Relaxed point defects in SrBiO3 (P21/c)

Each is one defect in a periodic cell, named by the atoms that it adds and removes. Nearby atoms may have rearranged, and its site needn't be the most stable one. Unless it was free, the lattice is the bulk crystal's, which may come from another functional.

O in place of one Bi atom (Bi15O49Sr16, charge +2, atomic moments summing to 0.9 μB), loosely relaxed in r2SCAN:
80
Lattice="-11.895 0 -0.0029 -5.9365 6.1284 8.4936 5.9365 6.1284 -8.4936" pbc="T T T"
Bi -0.033 6.096 -8.432
Sr 3.328 5.792 -6.615
Sr -3.209 5.892 -6.521
O 0.592 6.246 -6.369
O -5.653 6.181 -6.215
O -1.359 4.374 -4.723
O -7.76 7.395 -4.671
O -1.835 7.426 -4.693
O -7.227 4.327 -4.612
Bi -0.007 6.086 -4.251
Bi -8.943 3.063 -4.212
Bi -5.991 6.149 -4.217
Bi -8.941 9.191 -4.204
O 1.723 4.722 -3.763
O -4.267 4.816 -3.833
O -4.682 7.872 -3.78
O 1.276 7.944 -3.838
O -2.527 2.915 -2.163
O -6.486 5.96 -2.215
Sr -9.036 6.391 -2.168
Sr -2.963 6.369 -2.161
O -2.389 8.97 -2.166
O -8.332 2.889 -2.106
Sr -5.863 3.345 -2.122
O -0.455 5.817 -2.142
O -8.289 8.868 -2.114
Sr -5.857 9.504 -2.134
Sr -0.014 3.058 -1.996
Sr 0.134 9.827 -1.715
O -4.155 4.814 -0.475
O -4.707 8.017 -0.458
O -10.594 7.995 -0.377
O -4.142 10.93 -0.365
O -4.775 1.871 -0.349
O -9.884 10.866 -0.28
O -10.501 2.028 -0.229
O -9.846 4.998 -0.226
Bi -8.846 3.148 0.05
Bi -3.047 3.104 0.046
Bi -11.872 6.118 -0.023
Bi -5.924 6.152 0.009
Bi -8.839 9.148 0.012
Bi -2.98 9.133 -0.014
O -1.929 1.431 0.301
O -1.93 7.308 0.266
O -7.053 10.299 0.337
O -7.061 4.165 0.387
O -1.291 4.262 0.41
O -1.309 10.236 0.364
O -7.743 1.286 0.451
O -7.727 7.449 0.531
Sr -11.991 2.524 1.857
Sr -2.775 5.857 2.125
O -5.213 6.43 2.064
Sr -11.964 9.004 2.123
O -9.489 9.404 2.143
Sr -6.016 2.674 2.161
O -9.521 3.272 2.176
O -3.592 3.375 2.174
Sr -8.991 5.908 2.174
O -11.506 6.356 2.158
Sr -5.978 8.973 2.165
O -3.493 9.37 2.151
O -7.281 4.327 3.64
O -7.671 7.548 3.744
O -13.17 4.244 3.84
O -13.646 7.527 3.8
Bi -5.899 6.084 4.072
Bi -8.901 3.061 4.24
Bi -8.925 9.209 4.216
Bi -11.936 6.124 4.272
O -10.092 4.785 4.713
O -10.595 7.938 4.657
O -4.652 7.931 4.705
O -4.136 4.807 4.812
O -6.811 5.913 6.183
O -12.354 5.991 6.418
Sr -9.148 6.498 6.492
Sr -15.09 6.472 6.599
O -5.817 6.449 6.998
